Relaxed structures: Pm-3m RbMnF3(100) on Fm-3m SrS(100)

1 cell of RbMnF3(100) on 2 of SrS(100), with [01-1] along [001]; the film is strained by +1.4% and +1.4% in the plane and −1.0% along its normal. The learned potential PET-MAD placed the film on the substrate, for up to three pairs of terminations. DFT then relaxed up to 6 Å on each side of the interface, with the rest of the substrate held and the rest of the film rigid, and the same atoms of each slab alone.

The interface (30 F, 10 Mn, 10 Rb, 12 S and 12 Sr atoms), relaxed in r2SCAN+rVV10:
74
Lattice="4.2603 4.2603 0 -4.2603 4.2603 0 0 0 50.4" pbc="T T F"
S 0.004 0.003 7.56
Sr -2.126 2.133 7.606
S 0.004 4.264 7.56
Sr -2.126 6.393 7.606
Sr -4.255 4.264 10.548
Sr 0.005 4.264 10.548
S -2.127 2.134 10.563
S 2.133 2.134 10.563
S 0 0 13.57
Sr -2.13 2.13 13.57
Sr 2.13 2.13 13.57
S 0 4.26 13.57
Sr 0 0 16.583
S -2.13 2.13 16.583
S 2.13 2.13 16.583
Sr 0 4.26 16.583
S 0.001 4.259 19.631
Sr -2.13 6.389 19.557
Sr 2.13 6.389 19.557
S 0 8.519 19.631
S -2.129 6.387 22.456
S 2.131 6.388 22.456
Sr 0.001 4.258 22.749
Sr 0 8.518 22.749
F 0 1.948 24.933
F -1.962 4.253 24.935
F 1.958 4.254 24.933
Mn -2.131 6.384 24.881
Mn 2.13 6.384 24.881
F 0 6.549 24.935
Rb -0.001 4.252 27.013
F -2.131 6.384 26.978
F 2.13 6.383 26.978
Rb 0 8.512 27.013
F -0.002 2.124 29.079
F 2.132 4.25 29.079
F -2.133 4.254 29.078
Mn -2.131 6.382 29.069
F 0.002 6.379 29.079
Mn 2.13 6.382 29.069
Rb 0 4.251 31.149
F -2.13 6.381 31.149
F 2.13 6.381 31.149
Rb 0 8.511 31.149
F 0 2.121 33.228
F -2.13 4.251 33.228
F 2.13 4.251 33.228
Mn -2.13 6.381 33.228
F 0 6.381 33.228
Mn 2.13 6.381 33.228
Rb 0 4.251 35.306
F -2.13 6.381 35.306
F 2.13 6.381 35.306
Rb 0 8.511 35.306
F 0 2.121 37.385
F -2.13 4.251 37.385
F 2.13 4.251 37.385
Mn -2.13 6.381 37.385
F 0 6.381 37.385
Mn 2.13 6.381 37.385
Rb -0.001 4.25 39.337
Rb -0.001 8.51 39.336
F -2.131 6.379 39.37
F 2.129 6.379 39.37
F -0.002 2.118 41.338
F -2.132 4.251 41.337
F 2.127 4.251 41.336
F -0.002 6.378 41.337
Mn -2.133 6.38 41.364
Mn 2.128 6.38 41.364
Rb 0.001 4.25 43.226
Rb -0.002 8.508 43.225
F -2.133 6.381 43.304
F 2.127 6.379 43.304

The strained slab of Pm-3m RbMnF3(100) alone (30 F, 10 Mn and 10 Rb atoms), relaxed in r2SCAN+rVV10:
50
Lattice="4.2603 4.2603 0 -4.2603 4.2603 0 0 0 32" pbc="T T F"
F -0.007 2.123 6.712
Mn 2.119 2.118 6.744
F -2.132 4.248 6.707
F 2.129 4.247 6.711
F -0.007 6.383 6.707
Mn 2.123 6.374 6.744
Rb -0.014 4.262 8.746
Rb 0.008 8.501 8.745
F -2.133 6.38 8.789
F 2.125 6.382 8.789
F -0.004 2.12 10.864
F -2.135 4.251 10.86
F 2.126 4.25 10.864
Mn -2.136 6.382 10.87
F -0.004 6.38 10.859
Mn 2.127 6.379 10.87
Rb -0.004 4.25 12.955
F -2.135 6.38 12.955
F 2.126 6.38 12.955
Rb -0.004 8.511 12.955
F -0.004 2.12 15.033
F -2.135 4.25 15.033
F 2.126 4.25 15.033
Mn -2.135 6.38 15.033
F -0.005 6.38 15.033
Mn 2.126 6.38 15.033
Rb -0.004 4.25 17.112
F -2.135 6.38 17.112
F 2.126 6.38 17.112
Rb -0.004 8.511 17.112
F -0.004 2.12 19.191
F -2.135 4.25 19.191
F 2.126 4.25 19.191
Mn -2.135 6.38 19.191
F -0.005 6.38 19.191
Mn 2.126 6.38 19.191
Rb -0.005 4.249 21.142
Rb -0.005 8.509 21.141
F -2.136 6.378 21.175
F 2.125 6.378 21.175
F -0.007 2.117 23.143
F -2.137 4.25 23.143
F 2.123 4.25 23.142
F -0.007 6.377 23.142
Mn -2.137 6.379 23.17
Mn 2.123 6.379 23.169
Rb -0.003 4.249 25.031
Rb -0.007 8.507 25.03
F -2.137 6.38 25.11
F 2.122 6.378 25.109

The interface (30 F, 10 Mn, 10 Rb, 12 S and 12 Sr atoms), relaxed in r2SCAN+rVV10:
74
Lattice="4.2603 4.2603 0 -4.2603 4.2603 0 0 0 50.4" pbc="T T F"
S 0.004 0.003 7.17
Sr -2.126 2.133 7.216
S 0.004 4.264 7.17
Sr -2.126 6.393 7.216
S -2.127 2.134 10.173
S 2.133 2.134 10.173
Sr -4.255 4.264 10.158
Sr 0.005 4.264 10.158
S 0 0 13.18
Sr -2.13 2.13 13.18
Sr 2.13 2.13 13.18
S 0 4.26 13.18
Sr 0 0 16.192
S -2.13 2.13 16.192
S 2.13 2.13 16.192
Sr 0 4.26 16.192
Sr 2.129 2.128 19.175
S -0.001 4.258 19.201
S 4.259 4.258 19.201
Sr 2.129 6.389 19.175
S -2.131 6.389 22.13
S 2.13 6.389 22.13
Sr 0 4.259 22.21
Sr 0 8.519 22.21
F -4.258 4.26 24.866
F 0.001 4.261 24.866
Rb -2.128 2.131 25.198
Rb -2.127 6.39 25.198
Mn -4.258 4.261 26.969
Mn 0.003 4.261 26.969
F 0.003 2.132 27.055
F -2.128 4.261 27.056
F 2.133 4.261 27.056
F 0.003 6.39 27.057
Rb -2.126 2.132 29.103
F -4.257 4.262 29.069
F 0.003 4.261 29.069
Rb -2.127 6.392 29.102
F 0.003 2.132 31.152
Mn -4.257 4.262 31.152
F -2.127 4.262 31.152
Mn 0.003 4.262 31.152
F 2.134 4.262 31.152
F 0.003 6.392 31.152
Rb -2.127 2.132 33.231
F -4.257 4.262 33.231
F 0.003 4.262 33.231
Rb -2.127 6.392 33.231
F 0.003 2.132 35.309
Mn -4.257 4.262 35.309
F -2.127 4.262 35.309
Mn 0.003 4.262 35.309
F 2.134 4.262 35.309
F 0.003 6.392 35.309
Rb -2.127 2.132 37.388
F -4.257 4.262 37.388
F 0.003 4.262 37.388
Rb -2.127 6.392 37.388
F 0.003 2.128 39.387
F -2.124 4.258 39.389
Mn 0.014 4.274 39.359
F 2.126 4.261 39.364
Mn 4.248 4.25 39.359
F 0 6.399 39.364
F 4.202 4.225 41.333
F 0.039 4.315 41.332
Rb -2.071 2.176 41.432
Rb -2.168 6.327 41.43
Mn 0.164 4.305 43.326
Mn -0.042 8.364 43.327
F 0.006 2.472 43.447
F -2.467 4.258 43.444
F -0.002 6.18 43.447
F 2.343 4.263 43.45

The strained slab of Pm-3m RbMnF3(100) alone (30 F, 10 Mn and 10 Rb atoms), relaxed in r2SCAN+rVV10:
50
Lattice="4.2603 4.2603 0 -4.2603 4.2603 0 0 0 32" pbc="T T F"
F -0.003 4.261 6.644
F 4.258 4.261 6.644
Rb 2.128 2.13 6.792
Rb 2.128 6.391 6.792
Mn -0.001 0.001 8.687
F -0.001 2.131 8.742
F -2.132 4.261 8.742
Mn -0.001 4.261 8.687
F 2.128 4.261 8.742
F -0.001 6.391 8.742
F 0.001 0.002 10.758
Rb -2.129 2.132 10.795
Rb 2.131 2.133 10.795
F 0.001 4.262 10.758
Mn 0.004 0.004 12.812
F 0.004 2.134 12.812
F -2.126 4.264 12.812
Mn 0.004 4.264 12.812
F 2.134 4.264 12.812
F 0.004 6.394 12.812
F 0.004 0.004 14.89
Rb -2.126 2.134 14.89
Rb 2.134 2.134 14.89
F 0.004 4.264 14.89
Mn 0.004 0.004 16.969
F 0.004 2.134 16.969
F -2.126 4.264 16.969
Mn 0.004 4.264 16.969
F 2.134 4.264 16.969
F 0.004 6.394 16.969
F 0.004 0.004 19.047
Rb -2.126 2.134 19.047
Rb 2.134 2.134 19.047
F 0.004 4.264 19.047
F 0.004 2.131 21.046
F -2.124 4.26 21.049
Mn 0.015 4.276 21.018
F 2.126 4.264 21.023
Mn 4.249 4.253 21.019
F 0.001 6.401 21.024
F 4.203 4.227 22.992
F 0.039 4.318 22.991
Rb -2.07 2.179 23.091
Rb -2.167 6.329 23.09
Mn 0.164 4.308 24.986
Mn -0.041 8.367 24.986
F 0.006 2.474 25.107
F -2.467 4.26 25.104
F 2.344 4.265 25.11
F -0.001 6.183 25.106
